Relaxed structures: Pnma BaCl2(100) on Fd-3m Si(111)

3 cells of BaCl2(100) on 10 of Si(111), with [011] along [2-31]; the film is strained by −0.1% and −3.9% in the plane and +2.2% along its normal. The learned potential PET-MAD placed the film on the substrate, for up to three pairs of terminations. DFT then relaxed up to 6 Å on each side of the interface, with the rest of the substrate held and the rest of the film rigid, and the same atoms of each slab alone.

The interface (30 Ba, 60 Cl, 10 H and 160 Si atoms), relaxed in r2SCAN+rVV10:
260
Lattice="-1.9202 9.9774 0 -11.5209 -6.6516 0 0 0 60.48" pbc="T T F"
H -11.509 -6.646 7.62
H -9.589 -3.32 7.62
H -5.749 -3.32 7.62
H -11.509 0.006 7.62
H -7.669 0.006 7.62
H -3.829 0.006 7.62
H -9.589 3.332 7.62
H -5.749 3.332 7.62
H -1.909 3.332 7.62
H -3.829 6.657 7.62
Si -11.512 -6.648 9.114
Si -9.592 -3.322 9.114
Si -5.752 -3.322 9.114
Si -11.512 0.004 9.114
Si -7.672 0.004 9.114
Si -3.832 0.004 9.114
Si -9.592 3.33 9.114
Si -5.752 3.33 9.114
Si -1.911 3.33 9.114
Si -3.832 6.656 9.114
Si -11.513 -2.215 9.87
Si -7.673 -2.215 9.87
Si -9.593 1.111 9.87
Si -5.753 1.111 9.87
Si -1.913 1.111 9.87
Si -11.513 4.437 9.87
Si -7.673 4.437 9.87
Si -3.833 4.437 9.87
Si -5.753 7.763 9.87
Si -1.913 7.763 9.87
Si -11.512 -2.214 12.219
Si -7.671 -2.214 12.219
Si -9.591 1.112 12.219
Si -5.751 1.112 12.219
Si -1.911 1.112 12.219
Si -11.512 4.438 12.219
Si -7.671 4.438 12.219
Si -3.831 4.438 12.219
Si -5.751 7.764 12.219
Si -1.911 7.764 12.219
Si -11.511 -4.431 12.999
Si -9.591 -1.106 12.999
Si -5.751 -1.106 12.999
Si -11.511 2.22 12.999
Si -7.671 2.22 12.999
Si -3.831 2.22 12.999
Si -9.591 5.546 12.999
Si -5.751 5.546 12.999
Si -1.911 5.546 12.999
Si -3.831 8.872 12.999
Si -11.521 -4.434 15.346
Si -7.681 -4.434 15.346
Si -9.601 -1.109 15.346
Si -5.76 -1.109 15.346
Si -1.92 -1.109 15.346
Si -11.521 2.217 15.346
Si -7.681 2.217 15.346
Si -3.84 2.217 15.346
Si -5.76 5.543 15.346
Si -1.92 5.543 15.346
Si -9.601 -3.326 16.13
Si -5.76 -3.326 16.13
Si -11.521 0 16.13
Si -7.681 0 16.13
Si -3.84 0 16.13
Si 0 0 16.13
Si -9.601 3.326 16.13
Si -5.76 3.326 16.13
Si -1.92 3.326 16.13
Si -3.84 6.652 16.13
Si -9.601 -3.326 18.481
Si -5.76 -3.326 18.481
Si -11.521 0 18.481
Si -7.681 0 18.481
Si -3.84 0 18.481
Si 0 0 18.481
Si -9.601 3.326 18.481
Si -5.76 3.326 18.481
Si -1.92 3.326 18.481
Si -3.84 6.652 18.481
Si -9.601 -5.543 19.265
Si -11.521 -2.217 19.265
Si -7.681 -2.217 19.265
Si -3.84 -2.217 19.265
Si -9.601 1.109 19.265
Si -5.76 1.109 19.265
Si -1.92 1.109 19.265
Si -7.681 4.434 19.265
Si -3.84 4.434 19.265
Si -1.92 7.76 19.265
Si -9.601 -5.543 21.617
Si -11.521 -2.217 21.617
Si -7.681 -2.217 21.617
Si -3.84 -2.217 21.617
Si -9.601 1.109 21.617
Si -5.76 1.109 21.617
Si -1.92 1.109 21.617
Si -7.681 4.434 21.617
Si -3.84 4.434 21.617
Si -1.92 7.76 21.617
Si -11.521 -4.434 22.401
Si -7.681 -4.434 22.401
Si -9.601 -1.109 22.401
Si -5.76 -1.109 22.401
Si -1.92 -1.109 22.401
Si -11.521 2.217 22.401
Si -7.681 2.217 22.401
Si -3.84 2.217 22.401
Si -5.76 5.543 22.401
Si -1.92 5.543 22.401
Si -11.521 -4.434 24.752
Si -7.681 -4.434 24.752
Si -9.601 -1.109 24.752
Si -5.76 -1.109 24.752
Si -1.92 -1.109 24.752
Si -11.521 2.217 24.752
Si -7.681 2.217 24.752
Si -3.84 2.217 24.752
Si -5.76 5.543 24.752
Si -1.92 5.543 24.752
Si -9.601 -3.326 25.536
Si -5.76 -3.326 25.536
Si -11.521 0 25.536
Si -7.681 0 25.536
Si -3.84 0 25.536
Si 0 0 25.536
Si -9.601 3.326 25.536
Si -5.76 3.326 25.536
Si -1.92 3.326 25.536
Si -3.84 6.652 25.536
Si -9.627 -3.287 27.896
Si -5.773 -3.316 27.909
Si -11.531 -0.025 27.902
Si -7.671 -0.009 27.88
Si -3.823 -0.012 27.886
Si -0.017 0.007 27.874
Si -9.612 3.304 27.883
Si -5.736 3.316 27.905
Si -1.909 3.358 27.887
Si -3.842 6.647 27.899
Si -9.606 -5.528 28.593
Si -1.92 1.144 28.64
Si -7.692 4.416 28.646
Si -7.698 -2.212 28.703
Si -9.599 1.082 28.664
Si -5.745 1.082 28.654
Si -3.829 4.445 28.713
Si -5.757 7.745 28.714
Si -1.92 7.774 28.673
Si -11.535 -2.211 28.789
Si -9.73 -5.458 30.926
Si -9.591 0.958 31.036
Si -5.595 1.004 30.989
Si -1.903 1.272 30.967
Si -7.701 4.397 31.028
Si -1.925 7.679 31.046
Si -3.922 -2.174 31.109
Si -7.688 -2.073 31.074
Si -3.706 4.375 31.073
Si -11.546 -2.206 31.176
Si -7.753 -4.371 31.533
Si -1.914 -0.991 31.538
Si -7.589 2.084 31.537
Si -11.487 2.26 31.527
Si -5.7 5.483 31.575
Si -11.532 -4.435 32.029
Si -3.82 2.203 31.98
Si -9.638 -1.146 32.132
Si -5.771 -1.114 32.105
Si -1.936 5.576 32.109
Cl -1.978 -0.539 33.732
Cl -7.258 1.722 33.788
Cl -11.299 2.367 33.796
Cl -8.088 -4.255 33.853
Cl -5.993 4.979 33.923
Cl -1.556 3.446 35.014
Ba -7.611 -1.374 35.073
Ba -11.912 -0.52 35.102
Ba -4.28 2.453 35.244
Ba -11.195 -5.419 35.25
Ba -5.022 7.332 35.54
Ba -8.682 3.622 35.57
Cl -4.945 -0.333 36.161
Cl -9.406 0.787 36.249
Cl -2.244 8.345 36.281
Cl -10.083 -2.858 36.777
Cl -7.833 6.17 37.005
Cl -3.684 4.96 37.124
Cl -6.559 2.555 37.576
Cl -10.999 3.637 37.617
Cl -2.049 1.276 37.682
Cl -7.516 -1.02 38.403
Cl -11.967 -0.006 38.4
Cl -4.984 7.855 38.528
Ba -8.385 -3.773 39.331
Ba -4.865 0.107 39.334
Ba -9.345 1.215 39.334
Ba -1.344 3.987 39.331
Ba -5.824 5.096 39.331
Ba -2.304 8.975 39.334
Cl -11.064 -4.906 40.22
Cl -4.024 2.855 40.22
Cl -8.504 3.963 40.22
Cl -5.56 -2.481 41.082
Cl -10.04 -1.372 41.082
Cl -3 6.388 41.082
Cl -2.479 -0.012 41.58
Cl -6.96 1.097 41.58
Cl -11.44 2.206 41.58
Cl -8.495 -4.238 42.447
Cl -1.454 3.522 42.447
Cl -5.935 4.631 42.447
Ba -11.175 -5.369 43.335
Ba -7.656 -1.49 43.33
Ba -12.137 -0.381 43.33
Ba -4.135 2.391 43.335
Ba -8.615 3.5 43.335
Ba -5.096 7.379 43.33
Cl -4.975 -0.357 44.218
Cl -9.456 0.752 44.218
Cl -2.415 8.512 44.218
Cl -10.48 -2.782 45.083
Cl -3.439 4.978 45.083
Cl -7.92 6.087 45.083
Cl -2.039 1.4 45.582
Cl -6.52 2.509 45.582
Cl -11 3.618 45.582
Cl -7.545 -1.025 46.445
Cl -12.025 0.084 46.445
Cl -4.984 7.844 46.445
Ba -8.385 -3.773 47.33
Ba -4.865 0.107 47.333
Ba -9.345 1.215 47.333
Ba -1.344 3.987 47.33
Ba -5.824 5.096 47.33
Ba -2.304 8.975 47.333
Cl -11.056 -4.928 48.19
Cl -4.015 2.832 48.19
Cl -8.496 3.941 48.19
Cl -5.55 -2.448 49.109
Cl -10.03 -1.339 49.109
Cl -2.99 6.421 49.109
Cl -2.481 -0.05 49.693
Cl -6.961 1.058 49.693
Cl -11.441 2.167 49.693
Cl -8.484 -4.317 50.394
Cl -1.444 3.444 50.394
Cl -5.924 4.552 50.394
Ba -11.146 -5.406 51.249
Ba -4.105 2.354 51.249
Ba -8.585 3.463 51.249
Ba -7.697 -1.558 51.532
Ba -12.177 -0.449 51.532
Ba -5.137 7.311 51.532
Cl -4.972 -0.248 52.572
Cl -9.452 0.86 52.572
Cl -2.412 8.62 52.572
Cl -10.412 -2.742 52.79
Cl -3.372 5.018 52.79
Cl -7.852 6.127 52.79

The strained slab of Pnma BaCl2(100) alone (30 Ba and 60 Cl atoms), relaxed in r2SCAN+rVV10:
90
Lattice="-1.9202 9.9774 0 -11.5209 -6.6516 0 0 0 32" pbc="T T F"
Cl -2.436 0.045 6.54
Cl -6.915 1.15 6.544
Cl -11.402 2.263 6.543
Cl -8.515 -4.112 6.761
Cl -1.474 3.654 6.764
Cl -5.949 4.756 6.764
Ba -11.243 -5.417 7.799
Ba -4.201 2.343 7.799
Ba -8.684 3.453 7.805
Ba -7.649 -1.511 8.091
Ba -12.131 -0.398 8.092
Ba -5.091 7.359 8.089
Cl -4.983 -0.416 8.941
Cl -9.465 0.689 8.941
Cl -2.429 8.453 8.943
Cl -10.495 -2.796 9.641
Cl -3.457 4.967 9.643
Cl -7.936 6.075 9.64
Cl -2.046 1.455 10.221
Cl -6.532 2.561 10.222
Cl -11.004 3.669 10.221
Cl -7.556 -1.026 11.146
Cl -12.038 0.084 11.146
Cl -4.996 7.843 11.145
Ba -8.405 -3.749 12.001
Ba -4.885 0.13 12.004
Ba -9.365 1.239 12.004
Ba -1.364 4.011 12.001
Ba -5.844 5.12 12.001
Ba -2.324 8.999 12.004
Cl -11.084 -4.882 12.889
Cl -4.044 2.878 12.889
Cl -8.524 3.987 12.889
Cl -5.58 -2.457 13.752
Cl -10.06 -1.349 13.752
Cl -3.02 6.411 13.752
Cl -2.499 0.012 14.249
Cl -6.98 1.121 14.249
Cl -11.46 2.229 14.249
Cl -8.515 -4.214 15.116
Cl -1.474 3.546 15.116
Cl -5.955 4.655 15.116
Ba -11.195 -5.346 16.005
Ba -7.676 -1.466 16
Ba -12.157 -0.358 16
Ba -4.155 2.415 16.005
Ba -8.635 3.523 16.005
Ba -5.116 7.403 16
Cl -4.995 -0.333 16.887
Cl -9.476 0.776 16.887
Cl -2.435 8.536 16.887
Cl -10.5 -2.758 17.753
Cl -3.459 5.002 17.753
Cl -7.94 6.11 17.753
Cl -2.059 1.424 18.252
Cl -6.54 2.533 18.252
Cl -11.02 3.641 18.252
Cl -7.565 -1.001 19.114
Cl -12.045 0.107 19.114
Cl -5.004 7.867 19.114
Ba -8.405 -3.749 20
Ba -4.885 0.13 20.003
Ba -9.365 1.239 20.003
Ba -1.364 4.011 20
Ba -5.844 5.12 20
Ba -2.324 8.999 20.003
Cl -11.076 -4.904 20.86
Cl -4.035 2.856 20.86
Cl -8.516 3.964 20.86
Cl -5.57 -2.424 21.778
Cl -10.05 -1.316 21.778
Cl -3.009 6.444 21.778
Cl -2.501 -0.027 22.362
Cl -6.981 1.082 22.362
Cl -11.461 2.191 22.362
Cl -8.504 -4.293 23.063
Cl -1.464 3.467 23.063
Cl -5.944 4.576 23.063
Ba -11.166 -5.382 23.918
Ba -4.125 2.378 23.918
Ba -8.605 3.487 23.918
Ba -7.717 -1.534 24.202
Ba -12.197 -0.426 24.202
Ba -5.157 7.335 24.202
Cl -4.992 -0.225 25.242
Cl -9.472 0.884 25.242
Cl -2.431 8.644 25.242
Cl -10.432 -2.718 25.46
Cl -3.392 5.042 25.46
Cl -7.872 6.151 25.46
